Relaxed structures: P42/mnm MoO2(100) on P63/mmc Ru(0001)

1 cell of MoO2(100) on 2 of Ru(0001), with [001] along [11-20]; the film is strained by −0.2% and −4.8% in the plane and +3.2% along its normal. The learned potential PET-MAD placed the film on the substrate, for up to three pairs of terminations. DFT then relaxed up to 6 Å on each side of the interface, with the rest of the substrate held and the rest of the film rigid, and the same atoms of each slab alone.

The interface (5 Mo, 10 O and 12 Ru atoms), relaxed in r2SCAN+rVV10:
27
Lattice="2.6992 0 0 0 4.6751 0 0 0 38.4" pbc="T T F"
Ru 0.001 1.557 7.06
Ru 1.35 3.895 7.06
Ru 1.35 0.779 9.112
Ru 0 3.117 9.112
Ru 2.699 1.557 11.263
Ru 1.349 3.895 11.263
Ru 1.349 0.788 13.382
Ru 2.699 3.112 13.428
Ru 1.349 3.932 15.491
Ru 0 1.58 15.574
Ru 1.349 0.875 17.61
Ru 0 3.047 17.736
O 2.699 4.394 19.276
Mo 1.349 3.006 19.977
O 0 1.871 20.971
O 1.35 4.167 21.59
Mo 0 0.647 22.511
O 1.35 1.767 23.553
O 0 4.113 24.03
Mo 1.35 3.006 25.039
O 2.699 1.948 26.118
O 1.348 4.275 26.538
Mo 2.696 0.689 27.542
O 1.348 1.766 28.666
O 2.696 4.175 29.194
Mo 1.347 3.005 30.045
O 2.695 2.779 31.375

The strained slab of P42/mnm MoO2(100) alone (5 Mo and 10 O atoms), relaxed in r2SCAN+rVV10:
15
Lattice="2.6992 0 0 0 4.6751 0 0 0 25.92" pbc="T T F"
O 0.006 3.47 6.72
Mo 1.356 2.999 8.011
O 0.006 1.683 8.627
O 1.356 4.146 9.422
Mo 0.006 0.701 10.442
O 1.356 1.839 11.409
O 0.006 4.181 11.914
Mo 1.356 3.06 12.949
O 0.006 2.002 14.028
O 1.354 4.329 14.448
Mo 0.004 0.743 15.452
O 1.355 1.82 16.576
O 0.003 4.229 17.104
Mo 1.354 3.059 17.955
O 0.002 2.833 19.285
